Relaxed point defects in Ca2Bi2O5 (P-1)

Each is one defect in a periodic cell, named by the atoms that it adds and removes. Nearby atoms may have rearranged, and its site needn't be the most stable one. Unless it was free, the lattice is the bulk crystal's, which may come from another functional.

N in place of one O atom (Bi12Ca12NO29, charge -1), loosely relaxed in r2SCAN:
54
Lattice="10.1091 0.0398 0.0247 -0.621 10.1467 0.0039 -4.7666 -3.4631 8.723" pbc="T T T"
Bi 2.585 5.632 0.127
O 6.161 9.276 0.069
Ca 8.385 0.885 0.2
O 7.562 6.615 0.294
O 3.186 8.135 0.636
O 8.779 3.973 0.69
O 0.317 0.728 1.195
Ca 5.315 1.107 1.296
Ca -0.476 6.232 1.406
Ca 1.988 2.21 1.609
Bi 6.196 7.86 1.585
O 0.654 8.188 1.935
O 1.878 5.432 2.076
O 7.37 1.456 2.27
O 4.115 2.733 2.401
O 7.952 8.529 2.514
Bi 2.799 8.353 2.693
O 5.484 -0.706 2.841
Bi 0.281 -0.396 2.922
O 2.605 0.157 3.006
Ca -1.646 3.281 2.958
Bi 4.527 4.653 3.088
O -0.809 5.385 3.545
O 6.523 4.41 3.682
O 0.967 2.584 3.79
Bi 7.033 0.3 4.123
Ca 1.262 4.951 4.259
Ca 3.433 1.752 4.509
Bi -2.325 6.429 4.656
O 3.73 4.077 4.959
O -1.817 2.284 5.095
O 5.527 1.337 5.19
Bi 0.183 2.048 5.688
Ca 6.352 3.428 5.803
O 1.986 6.499 5.822
Bi 4.566 7.2 5.83
O -0.791 7.435 5.901
N -3.195 -1.691 6.01
Bi 1.917 -1.679 6.057
O 0.594 3.963 6.365
O -2.622 5.268 6.433
O 2.858 1.328 6.691
O 4.039 -1.471 6.804
Ca 2.755 4.536 7.116
Bi -1.499 -1.153 7.151
Ca 5.223 0.442 7.321
Ca -0.559 5.642 7.441
O 4.444 5.992 7.538
O 1.581 -1.427 8.122
O -4.02 2.774 8.061
O -2.868 0.126 8.495
Ca -3.648 5.82 8.533
Bi 2.162 1.063 8.626
O -1.44 -2.576 8.701

N in place of one O atom (Bi12Ca12NO29, charge +1), loosely relaxed in r2SCAN:
54
Lattice="10.1091 0.0398 0.0247 -0.621 10.1467 0.0039 -4.7666 -3.4631 8.723" pbc="T T T"
Bi 2.565 5.525 0.02
O 3.528 0.876 0.061
O 6.16 9.298 0.111
Ca 8.441 0.873 0.171
O 7.502 6.599 0.372
O 3.131 8.078 0.589
O 8.72 3.975 0.676
O 0.333 0.773 1.231
Ca 5.388 1.183 1.338
Ca -0.449 6.26 1.298
Ca 1.961 2.371 1.584
Bi 6.137 7.889 1.63
O 1.86 5.165 1.949
O 0.637 8.188 2.008
O 7.442 1.431 2.38
O 4.124 2.775 2.401
Bi 2.808 8.38 2.646
O 7.936 8.46 2.656
O 5.494 -0.642 2.865
Ca -1.621 3.341 2.942
Bi 0.334 -0.328 2.98
O 2.584 0.172 2.994
Bi 4.54 4.701 3.035
O -0.746 5.435 3.423
O 6.561 4.561 3.669
O 0.951 2.605 3.829
Bi 7.008 0.401 4.167
Ca 1.285 4.974 4.234
Bi -2.194 6.618 4.342
Ca 3.374 1.81 4.48
O 3.775 4.163 4.951
O -1.895 2.39 5.095
O 5.486 1.449 5.17
Bi 0.099 2.106 5.709
Ca 6.247 3.545 5.771
O 2.093 6.506 5.82
Bi 4.43 6.883 5.844
O -0.662 7.406 5.793
Bi 2.037 -1.652 6.047
O 0.477 4.042 6.344
O -2.908 5.892 6.471
N -3.537 7.253 6.551
O 4.255 -1.511 6.744
O 2.808 1.421 6.712
Bi -1.442 -1.352 7.122
Ca 2.654 4.394 7.163
Ca 5.082 0.589 7.327
Ca -0.56 5.724 7.524
O 4.316 5.827 7.628
O -4.015 2.763 7.987
O 1.66 -1.42 8.091
O -2.925 0.002 8.238
Bi 2.092 1.076 8.652
Ca -3.732 5.938 8.669

N in place of one O atom (Bi12Ca12NO29, charge +3), loosely relaxed in r2SCAN:
54
Lattice="10.1091 0.0398 0.0247 -0.621 10.1467 0.0039 -4.7666 -3.4631 8.723" pbc="T T T"
O 3.454 0.824 0.022
Bi 2.634 5.833 0.094
O 6.154 9.288 0.082
Ca 8.41 0.881 0.266
O 7.626 6.632 0.353
O 3.127 7.918 0.609
O 8.654 3.955 0.699
O 0.357 0.754 1.205
Ca 5.329 1.061 1.432
Ca -0.426 6.203 1.409
Ca 1.97 2.293 1.622
Bi 6.233 7.922 1.653
O 1.813 5.038 1.85
O 0.679 8.174 1.962
O 7.357 1.417 2.423
O 4.141 2.788 2.365
O 7.899 8.736 2.617
Bi 2.83 8.391 2.733
O 5.488 -0.751 2.875
Bi 0.328 -0.376 2.942
O 2.691 0.192 2.941
Ca -1.626 3.299 2.965
Bi 4.556 4.709 3.033
O -0.794 5.419 3.591
O 6.581 4.583 3.683
O 1.004 2.585 3.795
Bi 7.047 0.355 4.212
Ca 1.307 4.918 4.215
Ca 3.394 1.856 4.453
Bi -2.325 6.393 4.608
O 3.795 4.207 4.947
O -1.87 2.223 5.055
O 5.47 1.37 5.169
O 2.209 6.584 5.647
Bi 0.182 2.059 5.68
Ca 6.34 3.471 5.775
Bi 4.381 7.019 5.83
O -0.657 7.496 5.941
Bi 2.082 -1.575 5.985
O 0.599 3.992 6.322
O -2.641 5.352 6.442
N -3.105 -1.504 6.713
O 2.709 1.427 6.71
O 4.08 -1.478 6.839
Ca 2.741 4.445 7.159
Bi -0.811 -1.222 7.329
Ca 4.861 0.708 7.291
Ca -0.546 5.604 7.465
O 4.398 5.971 7.586
O -3.411 -0.737 7.662
O 1.419 -1.423 8.027
O -4.025 2.687 8.014
Ca -3.675 5.841 8.583
Bi 2.059 1.204 8.724

N in place of one O atom (Bi12Ca12NO29, atomic moments summing to 0.7 μB), loosely relaxed in r2SCAN:
54
Lattice="10.1091 0.0398 0.0247 -0.621 10.1467 0.0039 -4.7666 -3.4631 8.723" pbc="T T T"
Bi 2.592 5.642 0.112
O 6.169 9.274 0.06
Ca 8.378 0.895 0.205
O 7.588 6.608 0.323
O 3.165 8.13 0.626
O 8.79 3.952 0.693
O 0.302 0.717 1.184
Ca 5.303 1.078 1.304
Ca -0.445 6.206 1.397
Ca 1.977 2.199 1.605
Bi 6.188 7.864 1.587
O 0.637 8.179 1.929
O 1.88 5.435 2.062
O 7.352 1.441 2.319
O 4.122 2.723 2.389
O 7.909 8.563 2.553
Bi 2.787 8.346 2.685
O 5.479 -0.722 2.841
Bi 0.272 -0.403 2.914
O 2.601 0.16 2.986
Ca -1.619 3.271 2.956
Bi 4.55 4.643 3.055
O -0.813 5.392 3.572
O 6.557 4.458 3.687
O 0.949 2.601 3.773
Bi 7.027 0.288 4.132
Ca 1.297 4.948 4.251
Ca 3.433 1.764 4.49
Bi -2.319 6.398 4.645
O 3.725 4.124 4.935
O -1.822 2.258 5.083
O 5.522 1.364 5.161
Bi 0.185 2.056 5.678
Ca 6.363 3.429 5.793
O 2.08 6.544 5.772
Bi 4.44 7.111 5.797
O -0.78 7.438 5.91
Bi 1.917 -1.643 6.066
N -3.319 -1.591 6.22
O 0.608 3.975 6.349
O -2.608 5.265 6.429
O 2.885 1.344 6.699
O 4.05 -1.485 6.805
Ca 2.753 4.473 7.142
Bi -1.414 -1.117 7.186
Ca 5.218 0.467 7.301
Ca -0.558 5.625 7.449
O 4.427 5.972 7.519
O -4.016 2.773 8.048
O 1.555 -1.432 8.124
O -2.835 0.109 8.475
Ca -3.66 5.799 8.527
Bi 2.178 1.077 8.64
O -1.444 -2.578 8.685

N in place of one O atom (Bi12Ca12NO29, charge +2, atomic moments summing to 0.7 μB), loosely relaxed in r2SCAN:
54
Lattice="10.1091 0.0398 0.0247 -0.621 10.1467 0.0039 -4.7666 -3.4631 8.723" pbc="T T T"
O 3.524 0.756 0.043
Bi 2.61 5.836 0.108
O 6.179 9.315 0.07
Ca 8.439 0.905 0.249
O 7.566 6.63 0.257
O 3.158 7.912 0.611
O 8.65 3.997 0.695
O 0.353 0.705 1.238
Ca 5.375 1.109 1.392
Ca -0.508 6.285 1.405
Ca 1.934 2.288 1.598
Bi 6.234 7.904 1.601
O 1.797 5.076 1.873
O 0.739 8.167 1.961
O 4.124 2.79 2.348
O 7.418 1.429 2.379
O 8.029 8.499 2.502
Bi 2.869 8.408 2.737
O 5.518 -0.714 2.842
Ca -1.618 3.328 2.944
Bi 0.319 -0.432 2.951
O 2.667 0.181 2.984
Bi 4.54 4.704 3.045
O -0.812 5.442 3.582
O 6.565 4.573 3.678
O 0.972 2.615 3.782
Bi 7.085 0.391 4.189
Ca 1.298 4.965 4.204
Ca 3.402 1.836 4.457
Bi -2.34 6.404 4.62
O 3.787 4.155 4.941
O -1.873 2.273 5.046
O 5.498 1.377 5.153
Bi 0.166 2.095 5.669
O 2.232 6.606 5.654
Ca 6.319 3.487 5.776
Bi 4.477 7.138 5.9
O -0.697 7.478 5.923
Bi 2.059 -1.576 6
O 0.59 4.026 6.307
O -2.635 5.327 6.444
O 2.734 1.348 6.669
N -3.194 -1.678 6.923
O 4.063 -1.43 6.852
Ca 2.739 4.516 7.112
Bi -0.98 -1.272 7.299
Ca 4.944 0.683 7.312
Ca -0.553 5.628 7.483
O 4.404 5.984 7.592
O -3.457 -0.813 7.918
O 1.43 -1.41 8.031
O -4.044 2.724 8.028
Ca -3.666 5.877 8.569
Bi 2.046 1.166 8.659

Sn in place of one Bi atom (Bi11Ca12O30Sn, charge -1), loosely relaxed in r2SCAN:
54
Lattice="10.1091 0.0398 0.0247 -0.621 10.1467 0.0039 -4.7666 -3.4631 8.723" pbc="T T T"
Bi 2.591 5.642 0.109
O 6.152 9.277 0.052
Ca 8.371 0.877 0.218
O 7.565 6.624 0.337
O 3.178 8.145 0.628
O 8.771 3.963 0.722
O 0.314 0.743 1.186
Ca 5.275 1.09 1.299
Ca -0.458 6.235 1.394
Ca 1.946 2.276 1.627
Bi 6.19 7.897 1.604
O 0.661 8.202 1.925
O 1.868 5.377 2.055
O 7.34 1.464 2.308
O 4.107 2.739 2.404
O 7.936 8.592 2.518
Bi 2.806 8.373 2.679
O 5.488 -0.7 2.834
Bi 0.306 -0.368 2.934
O 2.617 0.176 2.996
Ca -1.6 3.29 2.961
Bi 4.537 4.655 3.06
O -0.818 5.413 3.551
O 6.539 4.465 3.683
O 0.903 2.597 3.76
Bi 7.069 0.374 4.124
Ca 1.258 4.905 4.257
Ca 3.377 1.776 4.528
Bi -2.326 6.4 4.642
O 3.743 4.128 4.948
O -1.852 2.259 5.044
O 5.508 1.336 5.162
Sn 0.114 2.075 5.65
O 2.098 6.543 5.749
Ca 6.35 3.417 5.786
Bi 4.414 7.094 5.842
O -0.763 7.41 5.906
Bi 1.904 -1.644 6.054
O -3.234 -1.871 6.253
O 0.594 3.949 6.324
O -2.633 5.267 6.425
O 4.057 -1.485 6.826
O 3.073 1.381 6.756
Ca 2.721 4.442 7.132
Bi -1.47 -1.163 7.162
Ca 5.192 0.479 7.342
Ca -0.554 5.577 7.426
O 4.398 5.95 7.556
O -4.016 2.767 8.048
O 1.545 -1.433 8.111
O -2.831 0.12 8.437
Ca -3.656 5.843 8.531
Bi 2.179 1.097 8.589
O -1.449 -2.561 8.713

Sn in place of one Bi atom (Bi11Ca12O30Sn, charge +1), loosely relaxed in r2SCAN:
54
Lattice="10.1091 0.0398 0.0247 -0.621 10.1467 0.0039 -4.7666 -3.4631 8.723" pbc="T T T"
Bi 2.675 5.716 0.148
O 7.514 6.524 0.123
O 6.16 9.341 0.066
Ca 8.37 0.995 0.172
O 8.635 3.891 0.528
O 3.171 8.169 0.63
O 0.276 0.815 1.219
Ca 5.328 1.03 1.313
Ca -0.531 6.286 1.325
Bi 6.164 7.851 1.518
Ca 2.06 2.166 1.674
O 0.62 8.221 1.863
O 1.99 5.592 2.105
O 7.376 1.398 2.372
O 7.969 8.413 2.428
O 4.186 2.632 2.511
Bi 2.716 8.309 2.668
O 5.512 -0.79 2.859
Bi 0.229 -0.398 2.895
Ca -1.542 3.204 2.908
O 2.567 0.145 3.025
Bi 4.618 4.55 3.173
O -0.818 5.36 3.49
O 6.645 4.314 3.731
O 0.995 2.68 3.764
Bi 7.021 0.195 4.117
Ca 1.307 5.072 4.196
Ca 3.461 1.675 4.551
Bi -2.33 6.322 4.602
O 3.829 4.015 5.061
O 5.566 1.245 5.272
O -1.6 2.055 5.269
Sn 0.305 2.363 5.604
O 2.152 6.615 5.709
Bi 4.438 7.262 5.816
Ca 6.448 3.326 5.853
O -0.813 7.405 5.859
Bi 1.858 -1.617 5.999
O 0.634 4.132 6.344
O -3.327 -1.6 6.435
O 1.815 1.279 6.427
O -2.633 5.245 6.428
O 3.989 -1.313 6.725
Ca 2.754 4.631 7.12
Bi -1.402 -1.119 7.195
Ca 5.487 0.303 7.447
Ca -0.603 5.685 7.471
O 4.394 6.146 7.549
O 1.494 -1.396 8.08
O -3.98 2.672 8.071
Ca -3.676 5.894 8.508
O -2.636 0.133 8.614
O -1.396 -2.581 8.677
Bi 1.95 1.019 8.658

Sn in place of one Bi atom (Bi11Ca12O30Sn, atomic moments summing to 0.7 μB), loosely relaxed in r2SCAN:
54
Lattice="10.1091 0.0398 0.0247 -0.621 10.1467 0.0039 -4.7666 -3.4631 8.723" pbc="T T T"
O 6.154 9.309 0.055
Ca 8.359 0.944 0.192
Bi 2.66 5.688 0.152
O 7.57 6.588 0.256
O 8.728 3.93 0.556
O 3.166 8.151 0.631
O 0.282 0.804 1.214
Ca 5.293 1.067 1.298
Ca -0.453 6.245 1.35
Bi 6.183 7.886 1.57
Ca 2.02 2.216 1.665
O 0.634 8.22 1.894
O 1.921 5.475 2.091
O 7.338 1.452 2.324
O 4.159 2.704 2.454
O 7.933 8.55 2.508
Bi 2.769 8.354 2.682
O 5.491 -0.733 2.842
Bi 0.272 -0.371 2.919
Ca -1.568 3.242 2.935
O 2.606 0.172 2.987
Bi 4.589 4.622 3.111
O -0.815 5.381 3.513
O 6.604 4.403 3.701
O 1.007 2.602 3.825
Bi 7.046 0.316 4.119
Ca 1.29 4.965 4.242
Ca 3.421 1.75 4.528
Bi -2.329 6.361 4.603
O 3.794 4.101 4.999
O -1.741 2.198 5.067
O 5.522 1.291 5.251
Sn 0.237 2.171 5.673
O 2.12 6.575 5.732
Ca 6.413 3.372 5.817
Bi 4.422 7.179 5.835
O -0.792 7.398 5.874
Bi 1.875 -1.63 6.021
O 0.584 4.02 6.338
O -3.336 -1.651 6.391
O -2.655 5.28 6.424
O 2.277 1.413 6.54
O 4.003 -1.4 6.774
Ca 2.715 4.53 7.124
Bi -1.425 -1.143 7.174
Ca 5.425 0.316 7.39
Ca -0.588 5.628 7.447
O 4.384 6.05 7.562
O -3.967 2.701 8.049
O 1.497 -1.411 8.084
O -2.689 0.126 8.548
Ca -3.674 5.879 8.528
Bi 2.06 1.076 8.639
O -1.424 -2.574 8.689

Zn in place of one Bi atom (Bi11Ca12O30Zn, charge -1), loosely relaxed in r2SCAN:
54
Lattice="10.1091 0.0398 0.0247 -0.621 10.1467 0.0039 -4.7666 -3.4631 8.723" pbc="T T T"
Bi 2.587 5.652 0.063
O 6.183 9.257 0.071
Ca 8.375 0.857 0.235
O 7.6 6.589 0.334
O 3.158 8.137 0.617
O 8.747 3.95 0.713
O 0.318 0.759 1.187
Ca 5.26 1.079 1.323
Ca -0.439 6.244 1.43
Ca 1.937 2.313 1.609
Bi 6.212 7.886 1.631
O 0.649 8.227 1.943
O 1.887 5.399 2.021
O 7.328 1.434 2.328
O 4.098 2.736 2.405
O 7.955 8.59 2.538
Bi 2.799 8.356 2.672
O 5.478 -0.74 2.813
Bi 0.316 -0.313 2.949
Ca -1.59 3.241 2.93
O 2.62 0.167 3.003
Bi 4.573 4.64 3.06
O -0.788 5.357 3.583
O 0.947 2.612 3.707
O 6.563 4.398 3.685
Bi 7.042 0.354 4.157
Ca 1.336 4.926 4.249
Ca 3.264 1.805 4.544
Bi -2.295 6.383 4.658
O 3.739 4.147 4.946
O -1.862 2.102 5.102
O 5.446 1.331 5.16
Zn -0.091 2.624 5.371
O 2.134 6.58 5.737
Ca 6.381 3.373 5.786
Bi 4.435 7.078 5.832
O -0.759 7.409 5.917
Bi 1.944 -1.627 6.101
O -3.183 -1.9 6.252
O 0.683 3.979 6.376
O -2.59 5.223 6.425
O 2.871 1.22 6.735
O 4.088 -1.499 6.841
Bi -1.452 -1.145 7.154
Ca 2.738 4.439 7.159
Ca 5.155 0.488 7.337
Ca -0.512 5.567 7.438
O 4.415 5.953 7.557
O -4.046 2.764 8.047
O 1.556 -1.458 8.146
O -2.855 0.127 8.397
Ca -3.642 5.854 8.531
O -1.444 -2.535 8.7
Bi 2.125 1.089 8.66

Zn in place of one Bi atom (Bi11Ca12O30Zn, charge +1), loosely relaxed in r2SCAN:
54
Lattice="10.1091 0.0398 0.0247 -0.621 10.1467 0.0039 -4.7666 -3.4631 8.723" pbc="T T T"
Bi 2.65 5.694 0.062
O 6.146 9.201 0.123
Ca 8.34 0.817 0.236
O 7.64 6.622 0.589
O 8.852 3.914 0.719
O 3.147 8.239 0.671
O 0.282 0.757 1.197
Ca 5.135 1.014 1.26
Ca -0.327 6.13 1.428
Ca 1.929 2.33 1.508
Bi 6.15 7.924 1.754
O 1.952 5.425 2.032
O 0.532 8.22 2.047
O 7.215 1.453 2.326
O 4.071 2.698 2.392
Bi 2.661 8.29 2.696
O 5.444 -0.724 2.939
O 2.638 0.176 2.935
Ca -1.574 3.197 2.908
O 7.626 9.015 2.926
Bi 0.397 -0.141 3.043
Bi 4.634 4.591 3.012
O -0.749 5.282 3.609
O 0.929 2.479 3.69
O 6.621 4.371 3.701
Bi 6.967 0.306 4.074
Ca 1.363 4.812 4.256
Ca 3.292 1.798 4.519
Bi -2.244 6.338 4.643
O 3.787 4.183 4.928
O -1.835 1.786 5.031
O 5.478 1.311 5.127
Zn -0.087 2.488 5.376
O -3.021 -1.135 5.713
O 2.12 6.521 5.711
Ca 6.347 3.375 5.787
Bi 4.262 6.91 5.808
O -0.719 7.407 5.926
Bi 1.919 -1.651 6.112
O 0.652 3.868 6.373
O -2.599 5.219 6.413
O 4.109 -1.566 6.837
O 3.022 1.485 6.817
Bi -1.322 -0.966 7.077
Ca 2.749 4.213 7.237
Ca 5.23 0.419 7.281
Ca -0.516 5.518 7.419
O 4.354 5.867 7.569
O -3.976 2.814 8.049
O 1.545 -1.485 8.149
O -2.766 0.19 8.341
O -1.605 -2.451 8.515
Ca -3.697 5.808 8.572
Bi 2.244 1.118 8.703

Zn in place of one Bi atom (Bi11Ca12O30Zn, atomic moments summing to 0.9 μB), loosely relaxed in r2SCAN:
54
Lattice="10.1091 0.0398 0.0247 -0.621 10.1467 0.0039 -4.7666 -3.4631 8.723" pbc="T T T"
Bi 2.641 5.67 0.07
O 6.168 9.212 0.078
Ca 8.349 0.82 0.236
O 7.652 6.615 0.494
O 3.143 8.178 0.638
O 8.823 3.928 0.723
O 0.297 0.748 1.188
Ca 5.189 1.051 1.28
Ca -0.347 6.145 1.437
Ca 1.933 2.308 1.566
Bi 6.177 7.887 1.673
O 1.932 5.421 2.032
O 0.566 8.214 2.008
O 7.266 1.443 2.307
O 4.087 2.712 2.398
Bi 2.72 8.327 2.676
O 7.748 8.828 2.745
O 5.444 -0.734 2.861
Ca -1.569 3.193 2.923
Bi 0.337 -0.231 2.997
O 2.609 0.166 2.977
Bi 4.609 4.608 3.041
O -0.765 5.302 3.604
O 0.931 2.545 3.704
O 6.599 4.371 3.697
Bi 6.977 0.306 4.098
Ca 1.369 4.877 4.259
Ca 3.27 1.799 4.528
Bi -2.275 6.346 4.633
O 3.754 4.153 4.927
O 5.449 1.312 5.145
O -1.836 1.966 5.122
Zn -0.077 2.57 5.389
O 2.149 6.59 5.676
Ca 6.396 3.35 5.791
Bi 4.357 7.061 5.809
O -0.744 7.395 5.914
O -3.197 -1.485 5.976
Bi 1.9 -1.645 6.108
O 0.697 3.94 6.375
O -2.598 5.225 6.417
O 2.988 1.429 6.797
O 4.066 -1.51 6.852
Bi -1.427 -1.057 7.101
Ca 2.789 4.297 7.189
Ca 5.216 0.439 7.302
Ca -0.511 5.543 7.427
O 4.397 5.946 7.537
O -3.986 2.802 8.056
O 1.54 -1.471 8.151
O -2.803 0.162 8.392
O -1.55 -2.501 8.601
Ca -3.674 5.797 8.558
Bi 2.217 1.112 8.686

Pd in place of one Bi atom (Bi11Ca12O30Pd, charge -1), loosely relaxed in r2SCAN:
54
Lattice="10.1091 0.0398 0.0247 -0.621 10.1467 0.0039 -4.7666 -3.4631 8.723" pbc="T T T"
Bi 2.597 5.715 0.129
O 6.179 9.312 0.079
Ca 8.439 0.918 0.229
O 7.441 6.576 0.246
O 8.703 3.918 0.709
O 3.537 7.778 0.689
O 0.435 0.798 1.249
Ca 5.312 1.128 1.277
Ca -0.606 6.474 1.415
Ca 1.836 2.599 1.609
Bi 6.122 7.877 1.601
O 0.91 8.292 1.822
O 1.9 5.056 2.007
O 7.36 1.435 2.34
O 8.152 8.384 2.32
Pd 2.839 8.825 2.319
O 4.032 2.666 2.427
O 5.422 -0.67 2.798
Bi 0.371 -0.436 2.943
Ca -1.658 3.319 2.966
Bi 4.499 4.615 3.06
O -0.825 5.418 3.497
O 2.528 -0.227 3.729
O 6.498 4.377 3.692
O 0.956 2.614 3.829
Bi 6.993 0.342 4.12
Ca 1.257 5.036 4.234
Ca 3.379 1.719 4.529
Bi -2.321 6.407 4.675
O 3.726 4.125 4.972
O -1.86 2.235 5.058
O 5.512 1.352 5.213
Bi 0.15 2.093 5.711
O 2.14 6.613 5.713
Bi 4.386 7.131 5.745
Ca 6.326 3.439 5.822
O -0.746 7.369 5.861
Bi 1.973 -1.543 6.025
O -3.113 -2.073 6.232
O 0.581 4.041 6.305
O -2.594 5.216 6.447
O 2.773 1.26 6.712
O 4.12 -1.426 6.782
Bi -1.449 -1.167 7.126
Ca 2.708 4.527 7.147
Ca 5.128 0.579 7.396
Ca -0.576 5.614 7.502
O 4.382 6.03 7.509
O -4.081 2.798 8.119
O 1.644 -1.366 8.17
O -2.883 0.075 8.266
Ca -3.695 5.992 8.474
O -1.342 -2.602 8.649
Bi 2.064 1.005 8.665

Pd in place of one Bi atom (Bi11Ca12O30Pd, charge +1, atomic moments summing to 1.8 μB), loosely relaxed in r2SCAN:
54
Lattice="10.1091 0.0398 0.0247 -0.621 10.1467 0.0039 -4.7666 -3.4631 8.723" pbc="T T T"
Bi 2.433 5.589 0.118
O 6.189 9.348 0.073
Ca 8.429 0.935 0.187
O 7.367 6.58 0.339
O 8.642 3.922 0.695
O 3.738 7.798 0.886
O 0.402 0.826 1.21
Ca 5.346 1.184 1.309
Ca -0.588 6.415 1.42
Ca 1.862 2.559 1.638
Bi 6.207 7.973 1.606
O 1.01 8.31 1.719
O 1.75 5.017 1.997
O 8.229 8.405 2.28
Pd 2.942 8.821 2.273
O 7.381 1.405 2.367
O 4.064 2.733 2.431
O 5.4 -0.701 2.834
Bi 0.412 -0.457 2.833
Ca -1.669 3.328 2.945
Bi 4.51 4.666 3.082
O 2.696 -0.076 3.411
O -0.84 5.413 3.528
O 6.511 4.436 3.705
O 1.01 2.543 3.869
Bi 7.078 0.418 4.204
Ca 1.238 4.991 4.247
Ca 3.395 1.817 4.549
Bi -2.339 6.354 4.69
O -1.874 2.184 5.029
O 3.775 4.146 4.996
O 5.511 1.349 5.206
Bi 0.164 2.062 5.732
O 2.094 6.598 5.695
Bi 4.348 7.133 5.746
Ca 6.292 3.448 5.829
O -0.746 7.376 5.901
Bi 1.929 -1.592 6.004
O 0.575 4.004 6.324
O -3.149 -2.248 6.494
O -2.544 5.169 6.465
O 2.738 1.384 6.723
O 4.067 -1.416 6.755
Bi -1.434 -1.24 7.148
Ca 2.718 4.458 7.147
Ca 5.059 0.566 7.377
Ca -0.526 5.628 7.482
O 4.299 6.027 7.499
O 1.572 -1.375 8.09
O -4.189 2.724 8.077
O -2.89 0.104 8.269
Ca -3.75 6.134 8.339
O -1.304 -2.609 8.728
Bi 2.016 1.015 8.656

Pd in place of one Bi atom (Bi11Ca12O30Pd, charge +3), loosely relaxed in r2SCAN:
54
Lattice="10.1091 0.0398 0.0247 -0.621 10.1467 0.0039 -4.7666 -3.4631 8.723" pbc="T T T"
Bi 2.433 5.498 0.055
Ca 8.472 0.972 0.195
O 6.236 9.375 0.178
O 7.247 6.667 0.465
O 8.623 4.034 0.745
O 3.973 7.432 1.122
O 0.438 0.742 1.181
Ca 5.322 1.15 1.314
Ca -0.646 6.357 1.446
Ca 1.916 2.471 1.597
Bi 6.016 7.946 1.64
O 0.986 8.212 1.772
O 1.969 4.906 2.022
Pd 2.975 8.724 2.271
O 7.345 1.452 2.382
O 4.133 2.747 2.409
O 5.407 -0.834 2.845
Bi 0.612 -0.394 2.907
Ca -1.686 3.357 2.974
Bi 4.387 4.731 2.981
O 7.635 7.786 3.053
O 2.658 0.072 3.252
O -0.823 5.436 3.564
O 0.921 2.471 3.831
O 6.516 4.865 3.872
Bi 7.103 0.5 4.256
Ca 1.279 4.996 4.267
Ca 3.374 1.845 4.515
Bi -2.293 6.348 4.727
O 3.642 4.236 4.899
O -1.925 2.289 5.061
O 5.487 1.423 5.194
Bi 0.119 2.109 5.744
Bi 4.286 7.02 5.685
O 2.051 6.587 5.835
O -0.736 7.413 5.775
Ca 6.246 3.52 5.862
O -3.536 7.75 5.917
Bi 2.044 -1.532 6.027
O 0.604 4.036 6.313
O -2.472 5.184 6.495
O 4.161 -1.438 6.742
O 2.749 1.447 6.763
Bi -1.411 -1.276 7.037
Ca 2.726 4.433 7.174
Ca 5.018 0.624 7.373
Ca -0.432 5.71 7.44
O 4.397 5.964 7.462
O 1.601 -1.332 8.1
O -4.203 2.735 8.124
O -2.938 -0.001 8.192
Ca -3.705 5.977 8.439
O -1.297 -2.651 8.596
Bi 1.984 0.994 8.661

Pd in place of one Bi atom (Bi11Ca12O30Pd, charge -3), loosely relaxed in r2SCAN:
54
Lattice="10.1091 0.0398 0.0247 -0.621 10.1467 0.0039 -4.7666 -3.4631 8.723" pbc="T T T"
O 6.211 9.266 0.062
Ca 8.369 0.897 0.233
O 7.708 6.584 0.478
O 3.095 8.153 0.55
O 8.815 3.869 0.732
O 0.371 0.804 1.096
Ca 5.23 1.098 1.294
Ca 1.926 2.491 1.493
Ca -0.252 6.155 1.462
Bi 6.244 7.928 1.652
O 0.604 8.281 1.939
O 1.905 5.295 2.076
O 7.297 1.439 2.299
O 4.081 2.764 2.365
Bi 2.731 8.281 2.621
O 7.888 8.769 2.591
O 5.375 -0.757 2.709
Bi 0.391 -0.093 2.96
O 2.635 0.125 3.042
Bi 4.494 4.677 3.034
Ca -1.458 3.139 3.056
O 0.906 2.507 3.495
O -0.784 5.317 3.595
O 6.525 4.463 3.681
Bi 6.944 0.327 4.119
Ca 1.272 4.689 4.332
Ca 3.155 1.813 4.539
Bi -2.317 6.355 4.604
O 3.684 4.13 4.922
O -2.088 1.977 4.974
O 5.311 1.313 5.107
Ca 6.344 3.355 5.74
O 2.119 6.579 5.679
Bi 4.394 7.078 5.798
O -0.729 7.356 5.898
Bi 1.891 -1.661 6.047
O -3.188 -1.947 6.198
Pd -0.656 2.628 6.25
O -2.655 5.27 6.392
O 0.837 3.989 6.505
O 4.074 -1.486 6.807
O 2.999 1.394 6.824
Bi -1.456 -1.133 7.067
Ca 2.843 4.334 7.231
Ca 5.148 0.526 7.303
Ca -0.5 5.516 7.412
O 4.409 5.965 7.527
O -3.992 2.773 8.017
O 1.556 -1.465 8.112
O -2.821 0.169 8.234
Ca -3.655 5.9 8.514
Bi -2.026 2.243 8.635
O -1.449 -2.485 8.666
Bi 2.211 1.119 8.711
